Relaxed surfaces of YScO3 (Pnma)

Miller indices refer to the conventional cell with roughly a = 5.8 Å, b = 8.0 Å, c = 5.5 Å. A slab's termination, or an adsorbate's site, needn't be the most stable one. Unless it was free, the lattice is the bulk crystal's, which may come from another functional.

A (121) slab (48 O, 16 Sc and 16 Y atoms), relaxed in r2SCAN+rVV10:
80
Lattice="7.8608 0 0 -0.4201 11.1214 0 0 0 26.0165" pbc="T T F"
O 6.917 9.568 7.727
O 3.868 2.014 7.977
O -0.13 3.509 8.043
O 2.068 5.211 8.137
O 3.989 7.53 8.064
Y 2.035 3.028 8.69
Y 5.79 2.968 8.812
Sc 0.175 5.398 8.785
Sc -0.288 11.001 8.759
Sc 4.125 0.257 8.888
Sc 3.828 5.741 8.925
Y 5.914 8.213 8.948
O 1.824 10.543 8.894
O 6.142 0.786 9.1
Y 2.237 8.386 9.128
O 5.918 5.44 9.183
O 0.243 7.397 9.508
O 4.327 9.536 9.925
O 0.97 1.629 10.044
O 3.608 3.933 10.018
O 3.167 6.77 10.517
O 0.566 4.595 10.599
O 7.322 10.071 10.55
O 3.887 0.967 10.782
O 6.106 2.908 11.001
O 5.897 7.539 11.343
Y 1.915 0.066 11.388
Y 6.025 0.2 11.361
Sc -0.05 8.271 11.533
O 1.944 8.974 11.522
Sc 0.265 2.782 11.622
Y 6.32 5.335 11.563
Sc 4.02 8.358 11.642
Sc 4.136 2.837 11.697
Y 2.28 5.343 11.932
O 2.186 2.985 12.407
O 7.739 1.01 12.581
O 4.429 4.759 12.613
O 0.526 6.594 12.597
O 4.656 9.925 12.822
O 7.345 4.048 13.194
O 4.683 1.842 13.435
O 3.614 7.38 13.42
O -0.289 9.214 13.403
O 1.954 10.989 13.61
Y 1.86 8.631 14.084
Sc 0.425 0.015 14.32
Sc 4.295 0.07 14.394
Sc 0.12 5.616 14.375
O 2.196 5 14.494
Sc 4.19 5.703 14.484
Y 5.681 8.639 14.453
Y 2.646 2.786 14.628
Y 6.396 2.652 14.655
O 6.104 6.435 14.673
O 5.896 11.065 15.016
O 0.673 1.885 15.234
O 3.574 9.379 15.417
O 4.68 3.903 15.466
O 0.974 7.203 15.5
O 3.591 1.223 15.973
O 0.532 10.041 15.999
O 7.674 4.437 16.092
O 3.897 6.576 16.508
O 6.083 8.534 16.834
O 6.279 2.066 16.916
Y 1.903 5.587 16.888
Sc 0.435 2.595 17.128
O 2.316 3.431 17.122
Y 6.087 5.76 17.069
Sc 0.312 8.233 17.092
Sc 3.966 8.576 17.231
Y 6.212 11.006 17.205
Sc 4.429 2.972 17.258
Y 2.105 10.945 17.327
O 2.073 8.762 17.879
O 0.692 0.838 18.04
O 0.152 6.443 17.953
O 4.27 10.465 17.974
O 5.084 4.406 18.289

A (100) slab (24 O, 8 Sc and 8 Y atoms), relaxed in r2SCAN+rVV10:
40
Lattice="5.4079 0 0 0 7.8785 0 0 0 26.0658" pbc="T T F"
O 0.789 4.08 7.952
O 0.789 7.738 7.952
O 3.347 5.909 8.382
Y 0.148 1.97 8.607
Sc 2.599 4.063 8.813
Sc 2.599 7.754 8.813
O 2.264 1.97 8.954
Y 0.013 5.909 8.967
O 4.331 0.536 9.896
O 4.331 3.403 9.896
O 1.74 4.466 10.556
O 1.74 7.352 10.556
Y 2.902 1.97 11.212
O 4.721 5.909 11.239
Sc 0.012 3.973 11.581
Sc 0.012 7.845 11.581
O 0.724 1.97 11.811
Y 2.634 5.909 12.044
O 3.786 0.531 12.733
O 3.786 3.408 12.733
O 1.082 4.47 13.333
O 1.082 7.348 13.333
Y 5.338 1.97 14.022
O 3.428 5.909 14.255
Sc 2.716 0.034 14.484
Sc 2.716 3.906 14.484
O 2.017 1.97 14.827
Y 0.198 5.909 14.854
O 4.444 0.527 15.51
O 4.444 3.412 15.51
O 1.627 4.475 16.17
O 1.627 7.342 16.17
Y 2.717 1.97 17.099
O 4.968 5.909 17.112
Sc 5.302 0.124 17.253
Sc 5.302 3.815 17.253
Y 2.852 5.909 17.459
O 0.643 1.97 17.684
O 3.493 0.141 18.114
O 3.493 3.799 18.114

A (001) slab (48 O, 16 Sc and 16 Y atoms), relaxed in r2SCAN+rVV10:
80
Lattice="9.7272 0 0 3.0352 9.2415 0 0 0 25.4703" pbc="T T F"
O 8.259 5.368 7.839
O 5.27 6.133 7.784
O 8.466 8.447 7.784
O 8.188 1.594 7.939
O 2.139 4.258 7.939
O 1.249 1.616 8.331
Y 9.564 3.565 8.375
Y 6.134 1.136 8.57
Sc 6.428 4.674 8.579
Y 3.216 6.066 8.57
Sc 9.49 6.891 8.579
Sc 9.521 0.293 8.675
Sc 2.96 2.585 8.675
O 5.034 3.13 8.814
O 11.392 7.734 8.814
Y 6.521 7.768 8.787
O 3.793 0.626 9.639
O 4.431 8.132 9.639
O 7.825 3.581 9.834
O 10.092 5.223 9.834
O 6.226 5.805 10.263
O 8.479 7.436 10.263
O 6.65 0.797 10.623
O 9.392 0.844 10.568
O 2.477 2.88 10.568
O 3.377 5.471 10.623
Y 1.831 0.812 11.136
Y 8.237 5.399 11.235
Sc 8.089 2.27 11.367
Sc 1.529 4.563 11.367
Sc 4.743 6.888 11.359
Sc 7.912 9.183 11.359
Y 4.56 3.671 11.469
Y 11.026 8.353 11.469
O 6.131 8.307 11.995
O 9.53 3.613 12.115
O 6.568 3.274 12.384
O 10.776 6.321 12.384
O 4.366 1.624 12.467
O 3.304 7.898 12.467
O 8.249 0.933 13.018
O 2.749 3.993 13.018
O 4.97 5.615 12.962
O 9.051 8.57 12.962
O 1.42 1.38 13.365
O 7.867 5.91 13.372
Y 6.282 1.395 13.955
Sc 3.181 2.255 14.045
Y 2.924 6.007 13.955
Sc 3.074 9.221 14.045
Sc 6.409 4.556 14.064
Sc 9.607 6.872 14.064
Y 6.563 7.711 14.162
Y 9.883 3.126 14.299
O 4.97 3.106 14.793
O 7.704 3.134 14.846
O 10.555 5.198 14.846
O 11.434 7.787 14.793
O 3.777 0.504 15.145
O 4.552 8.108 15.145
O 6.135 5.902 15.572
O 8.415 7.553 15.572
O 9.464 1.195 15.783
O 2.121 2.922 15.783
Y 1.82 0.828 16.637
O 6.683 0.801 16.601
O 3.362 5.441 16.601
Sc 7.84 2.604 16.738
Sc 11.017 4.904 16.738
Y 4.45 3.438 16.842
Sc 4.759 6.981 16.837
Y 11.281 8.385 16.842
Sc 7.819 9.197 16.837
Y 7.889 5.879 17.024
O 9.297 3.935 17.055
O 6.509 3.91 17.465
O 10.19 6.575 17.465
O 3.76 1.508 17.636
O 6.589 7.675 17.577
O 3.603 8.438 17.636

A (021) slab (48 O, 16 Sc and 16 Y atoms), relaxed in r2SCAN+rVV10:
80
Lattice="5.705 0 0 0 13.381 0 0 0 28.8061" pbc="T T F"
O 5.542 2.929 7.835
O 1.245 12.86 8.318
O 4.23 12.562 8.504
Y 5.504 0.991 8.728
Sc 0.048 11.333 8.802
O 1.642 9.979 8.894
Sc 0.087 4.332 9.056
Y 0.468 8.076 9.081
O 2.484 7.296 9.249
O 4.743 9.638 9.545
O 5.316 6.243 9.893
Y 2.637 12.578 9.956
O 1.721 4.087 10.129
Sc 2.914 9.146 10.189
O 4.518 3.712 10.45
O 1.24 1.262 10.502
Y 3.166 5.793 10.618
O 4.079 0.848 10.683
Sc 2.885 2.485 10.703
O 0.372 11.918 10.774
O 1.039 8.506 11.324
O 3.154 10.844 11.468
O 3.875 7.962 11.755
Sc 0.038 0.276 11.88
Y 5.329 10.212 11.889
Sc 5.648 6.915 12.067
Y 0.326 3.712 12.186
O 1.706 5.801 12.33
O 2.517 2.967 12.602
O 4.57 5.295 12.721
O 1.691 13.166 13.084
O 5.354 1.939 13.252
O 4.549 12.633 13.292
Sc 2.812 11.457 13.408
Y 2.454 8.174 13.464
O 1.096 10.271 13.628
Sc 2.825 4.744 13.747
Y 3.228 1.237 13.85
O 0.266 7.553 13.981
O 3.895 9.807 14.093
O 1.043 4.243 14.713
O 3.119 6.497 14.825
Y 0.375 12.813 14.956
Sc 5.678 9.306 15.059
O 3.949 3.779 15.178
Y 5.306 5.876 15.342
Sc 5.665 2.593 15.398
O 1.696 1.417 15.514
O 2.502 12.111 15.554
O 4.543 0.884 15.722
O 1.717 8.755 16.085
O 5.37 11.083 16.204
O 4.559 8.249 16.476
Y 3.179 10.338 16.62
Sc 2.796 7.135 16.739
Sc 2.891 0.393 16.926
Y 2.476 3.838 16.917
O 1.023 6.089 17.051
O 0.301 3.206 17.339
O 3.892 5.544 17.482
O 3.224 2.132 18.032
Sc 0.032 11.565 18.103
O 1.227 13.202 18.123
Y 0.314 8.257 18.188
O 4.093 12.788 18.304
O 1.665 10.338 18.356
Sc 0.061 4.904 18.617
O 4.573 9.963 18.677
Y 5.489 1.472 18.85
O 2.463 7.807 18.913
O 1.891 4.412 19.261
O 5.336 6.754 19.557
Y 3.32 5.974 19.725
Sc 2.94 9.718 19.75
O 4.494 4.071 19.912
Sc 2.9 2.717 20.004
Y 2.651 13.059 20.078
O 1.377 1.488 20.302
O 4.097 1.19 20.488
O 2.689 11.122 20.971

A (121) slab (72 O, 24 Sc and 24 Y atoms), relaxed in r2SCAN+rVV10 with the first 42 atoms held:
120
Lattice="7.8608 0 0 -0.4201 11.1214 0 0 0 31.5772" pbc="T T F"
O 4.644 9.969 12.806
O 7.357 4.005 13.211
O 4.701 1.81 13.373
O 3.58 7.353 13.391
O -0.247 9.253 13.524
O 1.953 11.109 13.701
Y 1.879 8.612 14.167
O 2.187 4.904 14.347
Y 5.664 8.505 14.275
Sc 0.42 0.041 14.398
Sc 4.35 0.041 14.398
Sc 0.21 5.602 14.398
Sc 4.14 5.602 14.398
O 6.094 6.299 14.45
Y 2.616 2.699 14.521
Y 6.402 2.591 14.63
O 6.327 0.095 15.095
O 0.667 1.95 15.273
O 4.701 3.85 15.405
O 3.58 9.393 15.423
O 0.924 7.199 15.586
O 3.637 1.235 15.991
O -0.141 4.583 16.172
O 0.561 10.162 16.154
O 3.893 6.483 16.304
O 6.094 8.339 16.482
Y 6.019 5.842 16.947
O 6.327 2.134 17.128
Y 1.944 5.735 17.056
Sc 0.42 2.832 17.179
Sc 4.35 2.832 17.179
O 2.374 3.529 17.23
Sc 0.21 8.392 17.179
Sc 4.14 8.392 17.179
Y 6.337 11.05 17.302
Y 2.262 10.942 17.41
O 2.187 8.446 17.876
O 4.388 10.301 18.053
O 0.981 1.08 18.186
O -0.141 6.623 18.204
O 5.064 4.429 18.366
O 7.357 9.586 18.771
O 6.943 9.507 7.78
O 3.839 1.995 7.943
O 3.975 7.532 8.048
O 7.691 3.546 8.057
O 2.032 5.238 8.164
Y 2.013 3.028 8.656
Y 5.757 2.957 8.804
Sc 0.14 5.415 8.826
Sc -0.289 10.982 8.785
Sc 4.105 0.245 8.87
Sc 3.817 5.751 8.922
O 1.81 10.533 8.865
Y 5.897 8.188 8.991
O 6.129 0.776 9.072
Y 2.218 8.39 9.098
O 5.905 5.527 9.238
O 0.237 7.412 9.598
O 3.623 3.905 9.94
O 4.301 9.522 9.909
O 0.952 1.627 10.025
O 3.157 6.797 10.508
O 0.533 4.611 10.631
O 7.323 10.107 10.603
O 3.875 0.963 10.75
O 6.105 2.859 10.979
Y 1.912 0.132 11.449
Y 6.016 0.253 11.363
O 5.897 7.612 11.493
Sc 0.236 2.785 11.612
Sc 4.142 2.841 11.646
Sc -0.021 8.319 11.571
Sc 3.963 8.393 11.631
O 1.942 9.04 11.575
Y 6.342 5.4 11.668
Y 2.258 5.347 11.902
O 2.188 2.91 12.331
O 4.404 4.738 12.513
O 7.729 1.03 12.628
O 0.553 6.625 12.623
O 4.693 7.403 18.949
O 4.008 1.809 18.954
O 0.157 3.696 19.064
O 2.372 5.523 19.246
Y 2.303 3.086 19.676
Sc 0.597 0.04 19.946
Y 6.079 3.033 19.909
Sc 0.419 5.593 19.932
Sc 4.581 0.114 20.007
Sc 4.325 5.648 19.965
O 2.199 10.515 20.002
O 6.524 0.821 20.084
Y 2.648 8.301 20.129
Y 6.405 8.18 20.215
O 6.317 5.575 20.598
O 0.685 7.471 20.827
O 4.028 3.822 20.946
O 4.678 9.448 20.974
O 1.403 1.637 21.07
O 0.937 4.528 21.637
O 3.608 6.807 21.552
O -0.16 10.033 21.668
O 4.323 1.021 21.979
O 6.516 2.906 22.339
Y 2.343 0.044 22.48
O 6.292 7.657 22.505
Y 6.525 0.246 22.586
Sc 0.744 2.682 22.655
Sc 0.456 8.188 22.708
O 2.33 9.022 22.712
Sc 4.42 3.019 22.751
Y 6.665 5.476 22.774
Sc 4.43 8.573 22.792
Y 2.547 5.406 22.921
O 2.529 3.195 23.413
O 0.586 0.902 23.53
O 4.73 4.887 23.52
O 0.721 6.438 23.634
O 5.058 10.048 23.797
